Relaxed surfaces of ThPbO4 (P21/c)

Miller indices refer to the conventional cell with roughly a = 11.0 Å, b = 5.6 Å, c = 5.6 Å, beta = 92.3°. A slab's termination, or an adsorbate's site, needn't be the most stable one. Unless it was free, the lattice is the bulk crystal's, which may come from another functional.

A (21-1) slab (64 O, 16 Pb and 16 Th atoms), relaxed in r2SCAN+rVV10:
96
Lattice="7.8956 0 0 0.3473 13.2665 0 0 0 27.8662" pbc="T T F"
O 0.247 1.973 7.67
O 0.596 5.27 7.958
O 1.204 11.156 7.977
O 5.475 4.991 8.205
O 7.115 8.35 8.201
O 3.181 8.309 8.32
O 5.326 2.323 8.442
Pb 7.226 3.712 8.425
O 5.084 11.894 8.368
Th 1.13 7.205 8.945
Pb 3.843 3.847 9.028
Th 5.206 7.308 9.038
Th 3.049 10.546 8.988
Th 7.229 10.632 9.006
Pb 4.49 0.532 9.152
O 2.787 2.081 9.258
Pb 0.812 0.992 9.436
O 3.095 5.79 9.442
O 5.214 9.496 9.815
O 2.784 12.856 9.795
O 1.148 9.424 9.947
O 7.502 12.866 9.859
O 7.103 6.466 10.182
O 7.642 2.779 10.321
O 4.379 4.126 11.075
O 4.809 0.382 11.201
O 4.627 7.309 11.304
O 1.581 7.253 11.42
O 3.201 10.625 11.373
O 7.117 10.64 11.465
O 0.937 0.901 11.778
O 1.36 4.674 11.812
Pb 3.179 5.87 11.797
Pb 7.605 6.142 12.181
Th 5.12 9.486 12.193
Th 1.26 9.496 12.3
Th 7.118 12.828 12.273
Th 3.231 12.9 12.34
Pb 0.421 2.888 12.413
O 7.065 8.173 12.719
Pb 4.87 3.171 12.872
O 6.7 4.376 12.895
O 6.455 1.763 13.148
O 1.272 11.731 13.081
O 5.146 11.741 13.146
O 3.348 1.779 13.22
O 3.209 8.747 13.417
O 3.674 4.911 13.624
O 0.43 6.409 14.243
O 0.896 2.573 14.449
O 0.756 9.541 14.647
O 5.546 9.558 14.718
O 7.202 12.846 14.72
O 3.181 12.856 14.785
O 5.3 6.944 14.972
Pb 7.13 8.149 14.995
O 4.935 3.147 15.148
Pb 3.684 8.432 15.453
Th 1.221 11.687 15.527
Th 2.845 1.824 15.567
Th 5.23 11.759 15.594
Th 6.88 1.835 15.673
Pb 4.396 5.178 15.685
Pb 0.926 5.45 16.07
O 2.745 6.646 16.055
O 3.167 10.419 16.088
O 4.883 0.68 16.401
O 2.523 4.067 16.446
O 0.903 0.696 16.493
O 7.373 4.011 16.562
O 7.192 10.938 16.666
O 7.621 7.194 16.791
O 4.358 8.541 17.545
O 4.898 4.854 17.684
O 2.957 1.896 17.919
O 4.845 11.721 18.007
O 6.787 1.824 18.051
O 1.668 11.731 18.071
O 1.009 5.53 18.425
Pb 3.293 10.329 18.43
O 1.318 9.239 18.608
Pb 7.51 10.789 18.714
Th 6.794 4.012 18.828
Pb 0.262 7.473 18.838
Th 4.772 0.688 18.86
Th 1.056 0.774 18.879
Th 2.975 4.115 18.921
Pb 4.774 7.608 19.441
O 6.675 8.997 19.424
O 0.924 3.011 19.547
O 7.264 12.692 19.498
O 4.885 2.97 19.666
O 6.525 6.33 19.661
O 2.901 0.164 19.889
O 3.509 6.05 19.909
O 3.858 9.347 20.196

A (100) slab (16 O, 4 Pb and 4 Th atoms), relaxed in r2SCAN+rVV10 with the first 12 atoms held:
24
Lattice="5.5608 0 0 0 5.6052 0 0 0 25.1784" pbc="T T F"
Pb 0.851 0.355 10.589
Pb 3.631 2.448 10.589
O 2.374 1.084 11.899
O 5.154 1.719 11.899
O 2.963 3.823 11.996
O 0.183 4.585 11.996
Th 1.196 2.871 13.261
Th 3.976 5.537 13.261
O 2.626 1.392 14.609
O 5.406 1.411 14.609
O 2.531 4.213 14.658
O 5.311 4.195 14.658
Pb 1.777 3.069 7.775
Pb 4.557 5.339 7.775
O 3.825 3.416 8.621
O 1.044 4.992 8.621
O 4.372 0.629 9.685
O 1.592 2.173 9.685
Th 1.06 0.052 16.033
Th 3.84 2.751 16.033
O 4.316 0.469 16.874
O 1.536 2.333 16.874
O 2.068 3.635 17.304
O 4.848 4.773 17.304

A (111) slab (48 O, 12 Pb and 12 Th atoms), relaxed in r2SCAN+rVV10:
72
Lattice="7.8956 0 0 -3.6946 11.6637 0 0 0 26.7222" pbc="T T F"
O -1.464 10.667 7.806
Pb 4.349 0.469 7.959
O 4.094 6.801 8.096
O 0.092 2.004 8.335
O 5.16 7.65 8.64
Pb 0.99 0.275 8.901
O 1.086 7.519 8.89
O 1.276 10.186 8.873
Th 3.004 8.697 9.242
O -0.898 4.647 9.291
Th -0.709 8.974 9.294
O 5.192 1.94 9.458
O 2.832 0.859 9.719
O 3.076 4.289 9.971
O -2.888 9.963 9.999
Th 1.074 5.575 10.145
Th 5.07 5.649 10.093
Pb 7.027 2.653 10.205
O 7.637 0.62 10.71
O -0.938 6.977 10.651
O 3.158 6.979 10.673
Pb 3.639 2.43 10.889
O 0.59 3.651 11.424
O 5.447 3.66 11.487
O -0.361 9.48 11.472
O 2.637 9.46 11.451
Pb -3.371 10.699 12.017
O 4.297 0.889 12.34
O 1.14 6.192 12.379
O 5.038 6.151 12.486
Pb 1.114 10.523 12.546
O 5.054 8.859 12.837
O 3.042 3.086 12.914
Th -0.917 7.526 12.929
Th 3.137 7.485 13.037
O 1.259 0.542 13.202
O 2.942 11.122 13.52
Th 1.064 4.178 13.686
Th 5.118 4.138 13.793
O 1.159 8.578 13.808
O -0.853 2.805 13.885
Pb 3.087 1.141 14.176
O -0.837 5.513 14.237
O 3.061 5.471 14.343
O -0.096 10.775 14.382
Pb 7.572 0.965 14.705
O -1.246 8.004 15.236
O 1.564 2.204 15.271
O 4.563 2.184 15.251
O 3.611 8.013 15.298
Pb 0.562 9.233 15.834
O 1.043 4.685 16.049
O -3.436 11.044 16.012
O 5.139 4.687 16.071
Pb -2.826 9.011 16.517
Th -0.869 6.014 16.63
Th 3.127 6.089 16.577
O 7.089 1.701 16.723
O 1.125 7.374 16.751
O 1.369 10.805 17.003
O -0.991 9.724 17.264
Th 4.91 2.69 17.428
O 5.099 7.017 17.432
Th 1.197 2.966 17.481
O 2.925 1.478 17.849
O 3.115 4.145 17.832
Pb 3.211 11.389 17.821
O -0.959 4.014 18.082
O 4.109 9.66 18.387
O 0.107 4.863 18.626
Pb -0.147 11.195 18.763
O 5.665 0.996 18.916

A (211) slab (64 O, 16 Pb and 16 Th atoms), relaxed in r2SCAN+rVV10 with the first 34 atoms held:
96
Lattice="7.8956 0 0 0.2218 13.6037 0 0 0 28.2303" pbc="T T F"
Pb 3.034 5.646 12.08
O 6.98 7.337 12.173
Pb 7.485 5.345 12.479
Th 5.05 8.641 12.544
Th 1.005 8.699 12.467
Th 6.921 12.086 12.532
Pb 4.264 1.778 12.597
Th 3.071 12.028 12.609
O 4.991 13.39 12.903
Pb 0.82 1.477 12.996
O 0.254 3.458 13.334
O 1.444 6.351 13.321
O 4.48 6.473 13.321
O 2.992 9.734 13.334
O 7.007 9.814 13.309
O 1.124 12.92 13.689
O 2.643 1.88 14.113
O 5.19 2.869 14.118
O 6.931 5.432 14.541
O 7.579 1.291 14.896
O 1.047 8.539 14.921
O 5.062 8.618 14.896
O 3.574 11.88 14.909
O 6.611 12.002 14.909
Pb 7.013 3.271 15.234
O 3.064 4.962 15.327
Pb 3.569 2.971 15.633
Th 4.984 6.325 15.621
Th 1.133 6.267 15.698
Th 3.005 9.711 15.686
Th 7.05 9.653 15.763
Pb 0.569 13.007 15.751
O 1.075 11.016 16.057
Pb 5.021 12.707 16.15
O 5.237 7.291 7.912
O 7.001 10.072 8.297
O 0.22 6.148 8.421
O 3.286 2.822 8.549
O 6.369 3.101 8.535
O 5.018 13.274 8.594
O 3.054 9.709 8.73
O 1.026 13.246 8.665
Pb 6.986 7.935 8.909
Th 2.76 0.815 9.334
Pb 0.169 4.258 9.335
Pb 3.668 7.746 9.268
Th 5.04 11.084 9.331
Th 6.776 0.803 9.41
Th 1.036 10.993 9.357
O 0.774 2.251 9.623
Pb 4.687 3.801 9.686
O 3.75 5.724 9.945
O 0.601 8.767 10.143
O 5.391 8.764 10.216
O 3.067 12.097 10.151
O 6.941 12.087 10.177
O 4.861 1.615 10.538
O 6.42 4.54 10.811
O 1.179 5.102 11.045
O 3.005 7.837 11.363
O 7.284 0.657 11.689
O 2.402 0.762 11.691
O 3.672 3.666 11.714
O 4.991 10.937 11.74
O 1.072 10.981 11.687
O 4.161 1.083 16.516
O 5.431 3.987 16.54
O 0.549 4.092 16.541
O 3.064 7.416 16.49
O 6.982 7.371 16.543
O 5.05 10.515 16.867
O 6.876 13.25 17.185
O 1.413 0.208 17.419
O 2.972 3.134 17.693
O 2.664 9.589 18.014
O 1.113 6.266 18.054
O 4.987 6.255 18.079
O 7.454 9.586 18.087
O 4.304 12.628 18.285
Pb 3.146 0.948 18.544
O 7.058 2.498 18.607
Th 1.057 3.946 18.82
Pb 7.664 0.491 18.895
Th 5.072 3.934 18.896
Th 3.014 7.268 18.899
Th 7.018 7.36 18.873
Pb 4.386 10.607 18.962
Pb 1.069 10.418 19.321
O 5.001 8.644 19.501
O 3.037 5.078 19.636
O 7.029 5.107 19.565
O 1.464 1.648 19.696
O 4.547 1.927 19.681
O 7.835 12.204 19.809
O 1.054 8.281 19.933
O 2.818 11.061 20.318

A (100) slab (16 O, 4 Pb and 4 Th atoms), relaxed in r2SCAN+rVV10:
24
Lattice="5.5608 0 0 0 5.6052 0 0 0 25.6953" pbc="T T F"
O 4.845 0.829 7.669
O 2.065 1.974 7.669
Pb 1.098 0.494 8.748
Pb 3.878 2.309 8.748
O 3.328 3.836 10.045
O 0.547 4.572 10.045
O 2.701 1.077 10.204
O 5.481 1.726 10.204
Th 1.583 2.859 11.452
Th 4.363 5.548 11.452
O 0.149 4.199 12.81
O 2.93 4.208 12.81
O 0.255 1.406 12.885
O 3.035 1.397 12.885
Th 1.602 0.057 14.243
Th 4.382 2.746 14.243
O 0.484 3.88 15.491
O 3.264 4.528 15.491
O 5.418 1.033 15.65
O 2.637 1.77 15.65
Pb 2.087 3.296 16.947
Pb 4.867 5.112 16.947
O 3.9 3.631 18.027
O 1.12 4.777 18.027

A (21-1) slab (96 O, 24 Pb and 24 Th atoms), relaxed in r2SCAN+rVV10 with the first 48 atoms held:
144
Lattice="7.8956 0 0 0.3473 13.2665 0 0 0 34.3341" pbc="T T F"
O 0.379 6.385 14.278
O 0.916 2.575 14.402
O 0.689 9.569 14.641
O 7.196 12.856 14.695
O 5.548 9.532 14.757
O 3.181 12.855 14.778
Pb 7.139 8.134 15.043
O 4.944 3.177 15.092
O 5.315 6.947 15.081
Th 2.846 1.818 15.528
Pb 3.694 8.42 15.453
Th 1.193 11.711 15.494
Th 6.891 1.874 15.607
Pb 4.39 5.164 15.647
Th 5.238 11.766 15.573
O 2.769 6.637 16.019
O 3.14 10.408 16.008
Pb 0.945 5.451 16.057
O 4.903 0.729 16.322
O 2.536 4.052 16.343
O 0.888 0.728 16.406
O 7.394 4.015 16.459
O 7.168 11.009 16.698
O 7.705 7.199 16.822
O 4.359 8.649 17.512
O 4.895 4.839 17.636
O 2.932 1.854 17.929
O 4.669 11.833 17.875
O 6.812 1.853 18.012
O 1.632 11.796 17.991
O 1.028 5.441 18.326
O 1.399 9.212 18.315
Pb 3.222 10.398 18.277
Th 4.825 0.708 18.728
Pb 7.674 10.684 18.687
Th 0.974 0.763 18.806
Th 2.974 4.138 18.841
Th 6.825 4.083 18.762
Pb 0.473 7.428 18.881
O 7.119 12.672 19.242
Pb 4.925 7.715 19.291
O 6.748 8.901 19.253
O 0.987 2.993 19.556
O 4.867 2.992 19.639
O 6.515 6.317 19.577
O 3.478 6.279 19.693
O 2.904 0.007 19.932
O 3.788 9.463 20.056
O 0.248 1.961 7.641
O 0.593 5.266 7.941
O 1.203 11.146 7.968
O 5.475 4.984 8.179
O 7.114 8.347 8.183
O 3.179 8.304 8.31
O 5.082 11.881 8.348
O 5.33 2.313 8.414
Pb 7.227 3.702 8.395
Th 1.123 7.202 8.934
Pb 3.841 3.839 8.99
Th 5.208 7.304 9.024
Th 3.049 10.535 8.983
Th 7.227 10.622 8.994
Pb 4.496 0.521 9.126
O 2.792 2.067 9.223
Pb 0.815 0.978 9.408
O 3.092 5.785 9.416
O 5.215 9.489 9.809
O 2.784 12.845 9.779
O 7.493 12.864 9.833
O 1.145 9.416 9.942
O 7.101 6.473 10.173
O 7.649 2.772 10.287
O 4.373 4.116 11.033
O 4.806 0.365 11.175
O 4.627 7.308 11.286
O 1.575 7.254 11.414
O 3.2 10.613 11.368
O 7.118 10.63 11.454
O 0.942 0.894 11.746
O 1.357 4.681 11.795
Pb 3.176 5.868 11.757
Pb 7.604 6.147 12.18
Th 5.122 9.472 12.193
Th 7.115 12.823 12.246
Th 1.253 9.488 12.3
Th 3.231 12.888 12.32
Pb 0.426 2.886 12.372
O 7.057 8.161 12.734
Pb 4.871 3.174 12.829
O 6.702 4.37 12.852
O 6.459 1.764 13.101
O 1.268 11.732 13.058
O 5.147 11.725 13.128
O 3.362 1.769 13.191
O 3.205 8.73 13.413
O 3.704 4.937 13.574
O 0.463 10.911 20.76
O 0.962 7.119 20.922
O 0.458 0.813 21.144
O 5.257 0.818 21.233
O 6.916 4.123 21.206
O 2.899 4.116 21.276
O 5.361 11.479 21.482
Pb 7.192 12.675 21.506
O 5.006 7.687 21.6
Th 0.936 2.96 22.014
Th 2.914 6.36 22.034
Pb 3.741 12.963 21.962
Th 4.948 3.026 22.088
Th 6.941 6.377 22.141
Pb 4.459 9.701 22.154
O 2.81 11.167 22.539
O 2.878 1.688 22.588
Pb 0.991 9.98 22.577
O 4.945 5.218 22.88
O 2.592 8.594 22.92
O 0.968 5.236 22.966
O 7.436 8.541 23.049
O 6.91 2.217 23.159
O 7.69 11.732 23.301
O 4.414 13.077 24.047
O 4.962 9.376 24.161
O 3.022 6.432 24.392
O 4.57 2.985 24.501
O 6.849 6.359 24.525
O 1.384 3.003 24.555
Pb 3.005 1.604 24.926
O 1.076 10.064 24.918
O 1.028 0.514 25.112
Pb 7.219 2.061 25.208
Th 4.836 5.227 25.34
Th 6.855 8.545 25.31
Pb 0.326 12.01 25.344
Th 1.119 5.314 25.351
Th 3.044 8.646 25.4
O 6.385 0.268 25.92
Pb 4.836 12.146 25.939
O 6.981 3.967 25.986
O 0.988 7.545 26.024
O 4.949 7.501 26.151
O 6.588 10.864 26.155
O 2.964 4.702 26.366
O 3.575 10.582 26.393
O 3.572 0.621 26.693
